Relaxed surfaces of La15Ge9O (P63mc)

Miller indices refer to the conventional cell with roughly a = 15.6 Å, c = 6.9 Å. A slab's termination, or an adsorbate's site, needn't be the most stable one. Unless it was free, the lattice is the bulk crystal's, which may come from another functional.

A (0001) slab (36 Ge, 60 La and 4 O atoms), relaxed in RPBE with the first 50 atoms held:
100
Lattice="15.6162 0 0 -7.8081 13.524 0 0 0 28.3546" pbc="T T F"
La 5.209 0.273 11.387
La 10.407 0.273 11.387
La 2.841 4.374 11.387
La 12.775 4.374 11.387
La 5.441 8.876 11.387
La 10.176 8.876 11.387
O 0 9.016 11.365
La 0 6.878 12.876
La -1.852 10.085 12.876
La 1.852 10.085 12.876
Ge 0 3.592 12.977
Ge -3.134 7.207 13.022
Ge 3.134 7.207 13.022
Ge -4.697 11.728 12.977
Ge 4.697 11.728 12.977
Ge 0 12.635 13.022
La 7.808 2.358 13.265
La 5.946 5.583 13.265
La 9.67 5.583 13.265
La 1.915 1.106 13.382
La 13.701 1.106 13.382
Ge 4.681 2.702 13.444
Ge 10.936 2.702 13.444
Ge 7.808 8.119 13.444
La 7.808 11.313 13.382
O 7.808 4.508 14.911
La -2.368 4.648 14.932
La 2.368 4.648 14.932
La -4.967 9.15 14.932
La 4.967 9.15 14.932
La -2.599 13.251 14.932
La 2.599 13.251 14.932
La 5.956 3.439 16.421
La 9.66 3.439 16.421
La 7.808 6.646 16.421
Ge 3.111 1.796 16.522
Ge 12.505 1.796 16.522
Ge 7.808 9.932 16.522
Ge 7.808 0.889 16.567
Ge 4.674 6.317 16.567
Ge 10.942 6.317 16.567
La -1.862 7.941 16.81
La 1.862 7.941 16.81
La 0 11.166 16.81
La 0 2.211 16.927
La -5.893 12.418 16.927
La 5.893 12.418 16.927
Ge 0 5.405 16.989
Ge -3.128 10.822 16.989
Ge 3.128 10.822 16.989
La -2.396 4.526 7.919
La 2.396 4.526 7.919
La -5.087 9.186 7.919
La 5.087 9.186 7.919
La -2.69 13.336 7.919
La 2.69 13.336 7.919
O 7.808 4.508 8.645
Ge 7.808 0.747 9.205
Ge 4.551 6.389 9.205
Ge 11.066 6.389 9.205
Ge 3.125 1.804 9.275
Ge 12.491 1.804 9.275
Ge 7.808 9.915 9.275
La 5.966 3.445 9.43
La 9.65 3.445 9.43
La 7.808 6.635 9.43
Ge 0 5.367 9.721
Ge -3.16 10.84 9.721
Ge 3.16 10.84 9.721
La -1.899 7.919 9.901
La 1.899 7.919 9.901
La 0 11.209 9.901
La 0 2.217 9.961
La -5.888 12.416 9.961
La 5.888 12.416 9.961
O 0 9.016 18.443
La 5.165 0.173 18.55
La 10.451 0.173 18.55
La 2.733 4.387 18.55
La 12.883 4.387 18.55
La 5.376 8.964 18.55
La 10.241 8.964 18.55
Ge -2.997 7.286 19.779
Ge 2.997 7.286 19.779
Ge 0 12.476 19.779
Ge 0 3.29 19.885
La 0 6.704 19.929
La -2.002 10.172 19.929
La 2.002 10.172 19.929
Ge -4.959 11.879 19.885
Ge 4.959 11.879 19.885
La 7.808 2.038 19.95
La 5.669 5.743 19.95
La 9.948 5.743 19.95
Ge 4.886 2.821 20.2
Ge 10.73 2.821 20.2
Ge 7.808 7.882 20.2
La 2.195 1.267 20.467
La 13.421 1.267 20.467
La 7.808 10.989 20.467

A (0001) slab with N added as an adsorbate (36 Ge, 60 La, 1 N and 4 O atoms), relaxed in RPBE with the first 75 atoms held:
101
Lattice="15.6162 0 0 -7.8081 13.524 0 0 0 28.3546" pbc="T T F"
La -2.396 4.526 6.669
La 2.396 4.526 6.669
La -5.087 9.186 6.669
La 5.087 9.186 6.669
La -2.69 13.336 6.669
La 2.69 13.336 6.669
O 7.808 4.508 7.395
Ge 7.808 0.747 7.955
Ge 3.125 1.804 8.025
Ge 12.491 1.804 8.025
Ge 4.551 6.389 7.955
Ge 11.066 6.389 7.955
Ge 7.808 9.915 8.025
La 5.966 3.445 8.18
La 9.65 3.445 8.18
La 7.808 6.635 8.18
Ge 0 5.367 8.471
Ge -3.16 10.84 8.471
Ge 3.16 10.84 8.471
La 0 2.217 8.711
La -1.899 7.919 8.651
La 1.899 7.919 8.651
La 0 11.209 8.651
La -5.888 12.416 8.711
La 5.888 12.416 8.711
La 5.209 0.273 10.137
La 10.407 0.273 10.137
La 2.841 4.374 10.137
La 12.775 4.374 10.137
La 5.441 8.876 10.137
La 10.176 8.876 10.137
O 0 9.016 10.115
La 0 6.878 11.626
La -1.852 10.085 11.626
La 1.852 10.085 11.626
Ge 0 3.592 11.727
Ge -4.697 11.728 11.727
Ge 4.697 11.728 11.727
Ge -3.134 7.207 11.772
Ge 3.134 7.207 11.772
Ge 0 12.635 11.772
La 7.808 2.358 12.015
La 5.946 5.583 12.015
La 9.67 5.583 12.015
La 1.915 1.106 12.132
La 13.701 1.106 12.132
La 7.808 11.313 12.132
Ge 4.681 2.702 12.194
Ge 10.936 2.702 12.194
Ge 7.808 8.119 12.194
O 7.808 4.508 13.661
La -2.368 4.648 13.682
La 2.368 4.648 13.682
La -4.967 9.15 13.682
La 4.967 9.15 13.682
La -2.599 13.251 13.682
La 2.599 13.251 13.682
La 5.956 3.439 15.171
La 9.66 3.439 15.171
La 7.808 6.646 15.171
Ge 7.808 0.889 15.317
Ge 3.111 1.796 15.272
Ge 12.505 1.796 15.272
Ge 4.674 6.317 15.317
Ge 10.942 6.317 15.317
Ge 7.808 9.932 15.272
La -1.862 7.941 15.56
La 1.862 7.941 15.56
La 0 11.166 15.56
La 0 2.211 15.677
Ge 0 5.405 15.739
Ge -3.128 10.822 15.739
Ge 3.128 10.822 15.739
La -5.893 12.418 15.677
La 5.893 12.418 15.677
O 0 9.016 16.401
La 5.087 0.243 17.391
La 10.529 0.243 17.391
La 2.754 4.284 17.391
La 12.862 4.284 17.391
La 5.475 8.997 17.391
La 10.141 8.997 17.391
La 7.808 1.977 18.619
Ge 0 3.304 18.634
La 5.617 5.773 18.619
La 10 5.773 18.619
Ge -2.901 7.341 18.569
Ge 2.901 7.341 18.569
Ge -4.947 11.872 18.634
Ge 4.947 11.872 18.634
Ge 0 12.366 18.569
La 0 6.409 18.838
La -2.258 10.319 18.838
La 2.258 10.319 18.838
Ge 4.95 2.858 19.016
Ge 10.666 2.858 19.016
Ge 7.808 7.808 19.016
La 1.9 1.097 19.706
La 13.716 1.097 19.706
La 7.808 11.33 19.706
N 0 0 20.215

A (0001) slab with N added as an adsorbate (36 Ge, 60 La, 1 N and 4 O atoms), relaxed in RPBE with the first 75 atoms held:
101
Lattice="15.6162 0 0 -7.8081 13.524 0 0 0 28.3546" pbc="T T F"
La 2.195 1.267 6.638
La 13.421 1.267 6.638
La 7.808 10.989 6.638
Ge 4.886 2.821 6.904
Ge 10.73 2.821 6.904
Ge 7.808 7.882 6.904
La 7.808 2.038 7.154
Ge 0 3.29 7.219
La 5.669 5.743 7.154
La 9.948 5.743 7.154
La 0 6.704 7.175
La -2.002 10.172 7.175
La 2.002 10.172 7.175
Ge -4.959 11.879 7.219
Ge 4.959 11.879 7.219
Ge -2.997 7.286 7.326
Ge 2.997 7.286 7.326
Ge 0 12.476 7.326
La 5.165 0.173 8.554
La 10.451 0.173 8.554
La 2.733 4.387 8.554
La 12.883 4.387 8.554
La 5.376 8.964 8.554
La 10.241 8.964 8.554
O 0 9.016 8.662
Ge 0 5.405 10.115
Ge -3.128 10.822 10.115
Ge 3.128 10.822 10.115
La 0 2.211 10.177
La -5.893 12.418 10.177
La 5.893 12.418 10.177
La -1.862 7.941 10.294
La 1.862 7.941 10.294
La 0 11.166 10.294
Ge 7.808 0.889 10.537
Ge 4.674 6.317 10.537
Ge 10.942 6.317 10.537
Ge 3.111 1.796 10.583
Ge 12.505 1.796 10.583
Ge 7.808 9.932 10.583
La 5.956 3.439 10.683
La 9.66 3.439 10.683
La 7.808 6.646 10.683
O 7.808 4.508 12.194
La -2.368 4.648 12.172
La 2.368 4.648 12.172
La -4.967 9.15 12.172
La 4.967 9.15 12.172
La -2.599 13.251 12.172
La 2.599 13.251 12.172
La 1.915 1.106 13.723
La 13.701 1.106 13.723
Ge 4.681 2.702 13.661
Ge 10.936 2.702 13.661
Ge 7.808 8.119 13.661
La 7.808 11.313 13.723
La 7.808 2.358 13.84
La 5.946 5.583 13.84
La 9.67 5.583 13.84
Ge 0 3.592 14.128
Ge -3.134 7.207 14.083
Ge 3.134 7.207 14.083
Ge -4.697 11.728 14.128
Ge 4.697 11.728 14.128
Ge 0 12.635 14.083
La 0 6.878 14.229
La -1.852 10.085 14.229
La 1.852 10.085 14.229
La 5.209 0.273 15.718
La 10.407 0.273 15.718
La 2.841 4.374 15.718
La 12.775 4.374 15.718
La 5.441 8.876 15.718
La 10.176 8.876 15.718
O 0 9.016 15.739
Ge -3.111 10.812 17.084
La -0.051 2.248 17.155
La -1.933 7.94 17.23
La 1.881 7.93 17.22
La -0.035 11.229 17.23
La 5.836 12.445 17.155
La -5.906 12.426 17.317
Ge -0.017 5.388 17.367
Ge 3.133 10.845 17.367
La 5.967 3.41 17.725
La 9.639 3.452 17.694
La 7.839 6.653 17.725
Ge 3.091 1.862 17.788
Ge 7.74 9.916 17.788
Ge 7.833 0.76 17.859
Ge 12.462 1.821 17.869
Ge 4.557 6.385 17.873
Ge 11.067 6.363 17.863
O 7.774 4.529 18.485
La -2.408 4.547 19.197
La 2.37 4.557 19.169
La 5.047 9.194 19.169
La 2.666 13.336 19.196
La -5.039 9.655 19.412
N -4.88 11.831 19.436
La -3.075 13.058 19.414

A (0001) slab with N added as an adsorbate (36 Ge, 60 La, 1 N and 4 O atoms), relaxed in RPBE with the first 75 atoms held:
101
Lattice="15.6162 0 0 -7.8081 13.524 0 0 0 28.3546" pbc="T T F"
La 2.195 1.267 6.638
La 13.421 1.267 6.638
La 7.808 10.989 6.638
Ge 4.886 2.821 6.904
Ge 10.73 2.821 6.904
Ge 7.808 7.882 6.904
La 7.808 2.038 7.154
Ge 0 3.29 7.219
La 5.669 5.743 7.154
La 9.948 5.743 7.154
La 0 6.704 7.175
La -2.002 10.172 7.175
La 2.002 10.172 7.175
Ge -4.959 11.879 7.219
Ge 4.959 11.879 7.219
Ge -2.997 7.286 7.326
Ge 2.997 7.286 7.326
Ge 0 12.476 7.326
La 5.165 0.173 8.554
La 10.451 0.173 8.554
La 2.733 4.387 8.554
La 12.883 4.387 8.554
La 5.376 8.964 8.554
La 10.241 8.964 8.554
O 0 9.016 8.662
Ge 0 5.405 10.115
Ge -3.128 10.822 10.115
Ge 3.128 10.822 10.115
La 0 2.211 10.177
La -5.893 12.418 10.177
La 5.893 12.418 10.177
La -1.862 7.941 10.294
La 1.862 7.941 10.294
La 0 11.166 10.294
Ge 7.808 0.889 10.537
Ge 4.674 6.317 10.537
Ge 10.942 6.317 10.537
Ge 3.111 1.796 10.583
Ge 12.505 1.796 10.583
Ge 7.808 9.932 10.583
La 5.956 3.439 10.683
La 9.66 3.439 10.683
La 7.808 6.646 10.683
O 7.808 4.508 12.194
La -2.368 4.648 12.172
La 2.368 4.648 12.172
La -4.967 9.15 12.172
La 4.967 9.15 12.172
La -2.599 13.251 12.172
La 2.599 13.251 12.172
La 1.915 1.106 13.723
La 13.701 1.106 13.723
Ge 4.681 2.702 13.661
Ge 10.936 2.702 13.661
Ge 7.808 8.119 13.661
La 7.808 11.313 13.723
La 7.808 2.358 13.84
La 5.946 5.583 13.84
La 9.67 5.583 13.84
Ge 0 3.592 14.128
Ge -3.134 7.207 14.083
Ge 3.134 7.207 14.083
Ge -4.697 11.728 14.128
Ge 4.697 11.728 14.128
Ge 0 12.635 14.083
La 0 6.878 14.229
La -1.852 10.085 14.229
La 1.852 10.085 14.229
La 5.209 0.273 15.718
La 10.407 0.273 15.718
La 2.841 4.374 15.718
La 12.775 4.374 15.718
La 5.441 8.876 15.718
La 10.176 8.876 15.718
O 0 9.016 15.739
N 0 0 15.694
La 0 2.12 16.944
La -5.972 12.464 16.944
La 5.972 12.464 16.944
La -1.909 7.914 17.19
La 1.909 7.914 17.19
La 0 11.221 17.19
Ge 0 5.368 17.465
Ge -3.159 10.84 17.465
Ge 3.159 10.84 17.465
La 5.968 3.445 17.65
La 9.649 3.445 17.65
La 7.808 6.633 17.65
Ge 3.128 1.806 17.806
Ge 12.488 1.806 17.806
Ge 7.808 9.912 17.806
Ge 7.808 0.756 17.895
Ge 4.559 6.384 17.895
Ge 11.058 6.384 17.895
O 7.808 4.508 18.441
La -2.414 4.518 19.185
La 2.414 4.518 19.185
La -5.103 9.174 19.185
La 5.103 9.174 19.185
La -2.688 13.356 19.185
La 2.688 13.356 19.185

A (0001) slab (36 Ge, 60 La and 4 O atoms), relaxed in RPBE with the first 75 atoms held:
100
Lattice="15.6162 0 0 -7.8081 13.524 0 0 0 28.3546" pbc="T T F"
La -2.396 4.526 6.669
La 2.396 4.526 6.669
La -5.087 9.186 6.669
La 5.087 9.186 6.669
La -2.69 13.336 6.669
La 2.69 13.336 6.669
O 7.808 4.508 7.395
Ge 7.808 0.747 7.955
Ge 3.125 1.804 8.025
Ge 12.491 1.804 8.025
Ge 4.551 6.389 7.955
Ge 11.066 6.389 7.955
Ge 7.808 9.915 8.025
La 5.966 3.445 8.18
La 9.65 3.445 8.18
La 7.808 6.635 8.18
Ge 0 5.367 8.471
Ge -3.16 10.84 8.471
Ge 3.16 10.84 8.471
La 0 2.217 8.711
La -1.899 7.919 8.651
La 1.899 7.919 8.651
La 0 11.209 8.651
La -5.888 12.416 8.711
La 5.888 12.416 8.711
La 5.209 0.273 10.137
La 10.407 0.273 10.137
La 2.841 4.374 10.137
La 12.775 4.374 10.137
La 5.441 8.876 10.137
La 10.176 8.876 10.137
O 0 9.016 10.115
La 0 6.878 11.626
La -1.852 10.085 11.626
La 1.852 10.085 11.626
Ge 0 3.592 11.727
Ge -4.697 11.728 11.727
Ge 4.697 11.728 11.727
Ge -3.134 7.207 11.772
Ge 3.134 7.207 11.772
Ge 0 12.635 11.772
La 7.808 2.358 12.015
La 5.946 5.583 12.015
La 9.67 5.583 12.015
La 1.915 1.106 12.132
La 13.701 1.106 12.132
La 7.808 11.313 12.132
Ge 4.681 2.702 12.194
Ge 10.936 2.702 12.194
Ge 7.808 8.119 12.194
O 7.808 4.508 13.661
La -2.368 4.648 13.682
La 2.368 4.648 13.682
La -4.967 9.15 13.682
La 4.967 9.15 13.682
La -2.599 13.251 13.682
La 2.599 13.251 13.682
La 5.956 3.439 15.171
La 9.66 3.439 15.171
La 7.808 6.646 15.171
Ge 7.808 0.889 15.317
Ge 3.111 1.796 15.272
Ge 12.505 1.796 15.272
Ge 4.674 6.317 15.317
Ge 10.942 6.317 15.317
Ge 7.808 9.932 15.272
La -1.862 7.941 15.56
La 1.862 7.941 15.56
La 0 11.166 15.56
La 0 2.211 15.677
Ge 0 5.405 15.739
Ge -3.128 10.822 15.739
Ge 3.128 10.822 15.739
La -5.893 12.418 15.677
La 5.893 12.418 15.677
O 0 9.016 16.394
La 5.191 0.168 17.257
La 10.426 0.168 17.257
La 2.74 4.411 17.257
La 12.876 4.411 17.257
La 5.358 8.945 17.257
La 10.258 8.945 17.257
Ge -2.894 7.345 18.591
Ge 2.894 7.345 18.591
Ge 0 12.358 18.591
La 7.808 1.977 18.705
Ge 0 3.252 18.663
La 5.616 5.773 18.705
La 10 5.773 18.705
Ge -4.992 11.898 18.663
Ge 4.992 11.898 18.663
Ge 4.908 2.834 18.892
Ge 10.708 2.834 18.892
La 0 6.383 18.893
Ge 7.808 7.857 18.892
La -2.28 10.333 18.893
La 2.28 10.333 18.893
La 2.227 1.286 19.21
La 13.389 1.286 19.21
La 7.808 10.953 19.21

A (20-21) slab (54 Ge, 90 La and 6 O atoms, net moment 18.1 μB), relaxed in r2SCAN with the first 61 atoms held:
150
Lattice="15.4533 0 0 7.7266 19.4428 0 0 0 30.1369" pbc="T T F"
La 15.453 5.189 12.194
La 5.893 10.089 12.152
La 9.56 10.089 12.152
Ge 3.098 5.081 12.543
Ge 12.355 5.081 12.543
La 5.367 2.768 12.609
La 10.087 2.768 12.609
O 15.453 2.62 12.674
Ge 3.091 0.35 12.98
Ge 12.362 0.35 12.98
La 7.727 19.422 13.082
La 13.558 14.638 13.287
La 17.349 14.638 13.287
La 10.281 16.66 13.337
La 20.626 16.66 13.337
Ge 7.727 4.749 13.465
Ge 15.453 9.151 13.95
La 7.727 13.633 14.061
La 13.558 18.702 14.126
La 17.349 18.702 14.126
Ge 4.629 8.247 14.329
Ge 10.825 8.247 14.329
La 12.641 10.929 14.254
La 18.266 10.929 14.254
Ge 10.818 13.55 14.435
Ge 20.089 13.55 14.435
La 1.833 3.004 14.497
La 13.62 3.004 14.497
La 7.727 7.903 14.456
Ge 15.453 12.636 14.774
La 4.914 5.146 15.225
La 10.539 5.146 15.225
Ge 7.727 17.056 15.29
La 13.623 7.277 15.636
La 17.284 7.277 15.636
Ge 4.651 1.975 15.764
Ge 10.802 1.975 15.764
La 7.727 2.57 15.759
Ge 12.378 16.416 15.913
Ge 18.529 16.416 15.913
La 10.281 18.858 16.143
La 20.626 18.858 16.143
Ge 15.453 1.387 16.436
La 5.896 11.451 16.36
La 9.557 11.451 16.36
La 15.453 16.443 16.507
O 7.727 13.364 16.719
Ge 7.727 5.755 16.903
La 13.093 13.307 16.87
La 17.813 13.307 16.87
La 15.453 10.305 17.048
La 9.56 15.205 17.006
La 21.347 15.205 17.006
Ge 12.355 10.196 17.397
Ge 18.551 10.196 17.397
O 15.453 7.736 17.528
La 5.367 7.884 17.463
La 10.087 7.884 17.463
Ge 3.091 5.465 17.834
Ge 12.362 5.465 17.834
La 15.453 5.095 17.936
La 7.727 14.174 7.831
O 7.727 16.44 8.208
Ge 10.627 14.193 8.285
Ge 20.279 14.193 8.285
La 4.975 11.163 8.5
La 10.478 11.163 8.5
La 13.599 9.542 8.807
La 17.307 9.542 8.807
La 13.343 13.859 9.249
La 17.563 13.859 9.249
Ge 15.453 4.428 9.305
La 2.898 5.556 9.308
La 12.555 5.556 9.308
La 7.727 8.431 9.337
La 9.657 16.923 9.314
La 21.25 16.923 9.314
Ge 15.453 19.364 9.31
La 7.727 2.918 9.465
Ge 4.564 8.281 9.563
Ge 10.89 8.281 9.563
Ge 4.653 3.1 9.728
Ge 10.8 3.1 9.728
Ge 15.453 7.156 9.757
Ge 7.727 11.564 9.939
La 12.598 19.372 10.343
La 18.308 19.372 10.343
La 1.844 2.277 10.737
La 13.609 2.277 10.737
La 15.453 16.863 10.917
Ge 12.325 16.253 11.002
Ge 18.582 16.253 11.002
Ge 12.398 11.415 11.068
Ge 18.509 11.415 11.068
La 5.405 13.599 11.247
La 10.049 13.599 11.247
La 5.847 6.287 11.557
La 9.607 6.287 11.557
Ge 7.727 15.756 11.566
La 15.453 11.455 11.708
Ge 7.727 0.587 11.827
O 7.727 8.259 11.764
La 13.124 8.213 11.957
La 17.783 8.213 11.957
La 5.803 0.325 18.154
La 9.65 0.325 18.154
La 2.535 2.34 18.197
La 12.918 2.34 18.197
Ge 7.727 9.956 18.626
La 7.727 18.643 18.738
Ge 15.453 14.202 18.897
La 5.808 4.392 19.026
La 9.645 4.392 19.026
La 12.812 16.146 19.054
La 18.094 16.146 19.054
Ge 10.848 13.496 19.219
Ge 20.059 13.496 19.219
Ge 10.824 18.612 19.23
Ge 20.083 18.612 19.23
La 7.727 13.15 19.283
La 13.579 8.046 19.406
La 17.327 8.046 19.406
La 4.871 10.358 20.042
La 10.583 10.358 20.042
Ge 15.453 18.093 20
Ge 15.453 2.716 20.203
Ge 4.692 7.104 20.407
Ge 10.762 7.104 20.407
La 13.491 12.627 20.668
La 17.415 12.627 20.668
Ge 4.577 2.016 20.767
Ge 10.876 2.016 20.767
La 7.727 7.694 20.819
Ge 15.453 6.149 20.853
La 9.564 16.497 21.022
La 21.343 16.497 21.022
La 2.622 4.717 21.054
La 12.832 4.717 21.054
La 7.727 1.803 21.208
Ge 7.727 10.86 21.283
O 7.727 18.385 21.285
La 1.8 0.666 21.621
La 13.653 0.666 21.621
La 15.453 15.575 21.92
La 12.858 18.508 21.852
La 18.048 18.508 21.852
Ge 12.337 15.333 22.039
Ge 18.57 15.333 22.039
La 5.365 13.233 22.205
La 10.088 13.233 22.205

A (10-11) slab (36 Ge, 60 La and 4 O atoms, net moment 11.4 μB), relaxed in r2SCAN with the first 35 atoms held:
100
Lattice="15.4533 0 0 7.7266 15.1272 0 0 0 28.1967" pbc="T T F"
La 10.087 15.065 11.92
La 20.82 15.065 11.92
Ge 3.076 3.189 12.01
Ge 12.378 3.189 12.01
Ge 15.453 11.34 12.188
La 15.453 3.024 12.582
La 5.893 9.355 12.605
La 9.56 9.355 12.605
La 5.893 1.691 12.658
La 9.56 1.691 12.658
La 5.172 5.428 13.012
La 10.281 5.428 13.012
Ge 12.378 7.975 13.474
Ge 18.529 7.975 13.474
La 15.453 8.54 13.661
Ge 7.727 7.202 13.922
La 12.641 11.151 13.982
La 18.266 11.151 13.982
Ge 15.453 0.225 14.059
La 15.453 14.009 14.138
Ge 12.355 14.375 14.128
Ge 18.551 14.375 14.128
La 2.812 1.812 14.917
La 12.641 1.812 14.917
La 9.557 13.037 15.055
La 21.35 13.037 15.055
La 13.558 5.636 15.192
La 17.349 5.636 15.192
La 7.727 4.435 15.602
Ge 15.453 11.189 15.766
Ge 4.635 4.237 15.931
Ge 10.818 4.237 15.931
La 5.172 7.534 15.888
La 10.281 7.534 15.888
Ge 15.453 3.262 15.957
Ge 7.727 11.971 8.026
La 10.083 13.762 8.58
La 20.823 13.762 8.58
La 5.918 9.774 8.976
La 9.536 9.774 8.976
La 1.97 2.476 9.179
La 13.483 2.476 9.179
La 7.727 1.13 9.494
Ge 4.566 0.929 9.637
Ge 10.887 0.929 9.637
La 5.147 4.061 9.578
La 10.306 4.061 9.578
Ge 15.453 0.253 9.843
Ge 4.713 7.271 10.321
Ge 10.74 7.271 10.321
Ge 15.453 7.909 10.269
La 7.727 6.88 10.534
La 13.108 9.604 10.645
La 17.798 9.604 10.645
O 7.727 9.61 10.79
La 13.412 5.942 10.998
La 17.495 5.942 10.998
Ge 10.863 11.884 11.032
Ge 20.044 11.884 11.032
La 13.561 13.505 10.962
La 17.345 13.505 10.962
La 7.727 12.237 11.181
Ge 7.727 3.888 11.367
O 7.727 0.116 11.793
La 7.727 10.17 16.365
Ge 10.83 10.612 16.491
Ge 20.076 10.612 16.491
O 7.727 12.817 16.856
La 13.162 13.084 16.994
La 17.745 13.084 16.994
La 5.89 1.631 17.121
La 9.564 1.631 17.121
La 15.453 0.271 17.246
La 13.542 9.253 17.25
La 17.364 9.253 17.25
Ge 3.074 0.063 17.594
Ge 12.38 0.063 17.594
O 7.727 3.38 17.954
Ge 12.406 6.52 18.171
Ge 18.501 6.52 18.171
Ge 7.727 7.683 18.235
La 2.45 3.245 18.341
La 13.003 3.245 18.341
La 15.453 6.297 18.622
La 5.828 5.06 18.743
La 9.625 5.06 18.743
La 9.553 12.493 18.723
La 21.353 12.493 18.723
Ge 15.453 14.646 18.855
La 4.863 9 19.361
La 10.59 9 19.361
Ge 7.727 10.038 19.465
Ge 12.419 11.521 19.583
Ge 18.487 11.521 19.583
La 15.453 11.684 19.847
Ge 4.807 2.509 20.004
Ge 10.646 2.509 20.004
La 12.478 14.691 20.15
La 18.428 14.691 20.15
La 7.727 2.32 20.333

A (11-20) slab (36 Ge, 60 La and 4 O atoms, net moment 20 μB), relaxed in r2SCAN with the first 38 atoms held:
100
Lattice="7.0519 0 0 0 26.7658 0 0 0 29.2629" pbc="T T F"
Ge 3.195 6.25 12.449
Ge 6.721 20.516 12.449
Ge 0.063 2.676 12.455
Ge 6.685 11.607 12.471
Ge 3.159 15.159 12.471
Ge 3.589 24.09 12.455
La 1.563 9.034 12.734
La 5.089 17.732 12.734
La 5.089 0.261 12.992
La 1.563 26.505 12.992
La 5.089 8.773 13.187
La 1.563 17.993 13.187
La 3.033 3.403 13.713
La 6.917 5.518 13.716
La 3.588 12.289 13.651
La 0.062 14.477 13.651
La 3.391 21.248 13.716
La 6.559 23.363 13.713
Ge 3.195 0.884 15.547
La 6.917 2.347 15.547
O 1.5 4.461 15.547
La 3.033 6.578 15.547
Ge 0.063 8.03 15.547
Ge 3.159 9.832 15.547
La 0.062 11.194 15.547
La 3.588 15.571 15.547
Ge 6.685 16.934 15.547
Ge 3.589 18.735 15.547
La 6.559 20.188 15.547
O 5.026 22.305 15.547
La 3.391 24.418 15.547
Ge 6.721 25.882 15.547
La 3.033 3.403 17.38
La 6.917 5.518 17.377
La 3.588 12.289 17.442
La 0.062 14.477 17.442
La 3.391 21.248 17.377
La 6.559 23.363 17.38
La 6.328 6.931 7.72
La 3.865 11.182 7.691
La 0.339 15.583 7.691
La 2.802 19.835 7.72
La 3.571 2.259 7.817
La 0.045 24.507 7.817
Ge 6.205 3.806 8.112
Ge 3.938 5.186 8.13
O 5.043 8.903 8.111
Ge 6.67 12.501 8.069
Ge 3.144 14.265 8.069
O 1.517 17.863 8.111
Ge 0.412 21.58 8.13
Ge 2.679 22.96 8.112
La 7.021 1.196 9.63
La 3.399 7.894 9.576
La 6.655 9.974 9.624
La 3.129 16.792 9.624
La 6.925 18.872 9.576
La 3.495 25.57 9.63
La 1.528 4.606 10.144
La 5.054 22.16 10.144
La 1.593 13.08 10.391
La 5.119 13.685 10.391
Ge 3.171 1.72 10.785
Ge 3.587 10.7 10.82
Ge 0.061 16.065 10.82
Ge 6.697 25.046 10.785
La 5.074 4.398 10.886
Ge 6.767 7.134 10.855
Ge 3.241 19.632 10.855
La 1.548 22.367 10.886
La 5.131 8.853 17.866
La 1.605 17.913 17.866
La 5.115 0.241 18.097
La 1.589 26.525 18.097
La 1.6 8.951 18.421
La 5.126 17.814 18.421
Ge 0.047 2.682 18.646
Ge 3.351 6.22 18.623
Ge 6.804 11.614 18.617
Ge 3.278 15.152 18.617
Ge 6.877 20.546 18.623
Ge 3.573 24.084 18.646
Ge 3.172 1.718 20.275
Ge 6.663 7.211 20.293
Ge 3.638 10.618 20.279
Ge 0.112 16.148 20.279
Ge 3.137 19.555 20.293
Ge 6.698 25.048 20.275
La 5.096 4.183 20.49
La 1.57 22.583 20.49
La 1.703 13.053 20.596
La 5.229 13.713 20.596
La 1.53 4.741 20.696
La 5.056 22.025 20.696
La 0.31 1.125 21.257
La 3.707 7.713 21.267
La 6.512 10.123 21.28
La 2.986 16.643 21.28
La 0.181 19.053 21.267
La 3.836 25.641 21.257

A (10-10) slab (18 Ge, 30 La and 2 O atoms, net moment 8.8 μB), relaxed in r2SCAN with the first 20 atoms held:
50
Lattice="7.0519 0 0 0 15.4533 0 0 0 28.8123" pbc="T T F"
La 3.033 1.833 12.106
La 3.033 13.62 12.106
Ge 6.685 7.727 12.255
La 5.089 4.914 13.052
La 5.089 10.539 13.052
O 1.5 0 13.165
La 1.563 5.367 13.314
La 1.563 10.087 13.314
Ge 3.589 7.727 14.056
La 6.917 1.83 14.221
La 6.917 13.623 14.221
Ge 3.195 3.098 14.953
Ge 3.195 12.355 14.953
La 3.033 0 15.282
La 6.559 7.727 15.509
Ge 6.721 4.629 15.837
Ge 6.721 10.825 15.837
La 3.391 5.896 16.569
La 3.391 9.557 16.569
Ge 0.063 0 16.734
Ge 6.321 0 8.367
La 1.543 2.055 8.827
La 1.543 13.398 8.827
La 5.134 2.882 9.049
La 5.134 12.572 9.049
Ge 3.897 0 9.526
La 0.285 5.814 9.789
La 0.285 9.64 9.789
Ge 3.109 4.641 10.484
Ge 3.109 10.812 10.484
La 3.735 7.727 10.778
La 6.706 0 11.322
Ge 0.027 3.118 11.394
Ge 0.027 12.336 11.394
La 5.095 2.345 17.448
La 5.095 13.108 17.448
La 1.605 2.717 17.722
O 4.89 7.727 17.727
La 1.605 12.736 17.722
La 6.577 5.724 18.856
La 6.577 9.729 18.856
Ge 3.353 0 18.977
Ge 3.504 4.695 19.281
Ge 3.504 10.759 19.281
La 3.476 7.727 19.645
La 0.09 0 19.963
Ge 6.649 2.912 20.083
Ge 6.649 12.541 20.083
La 3.851 2.363 20.992
La 3.851 13.091 20.992
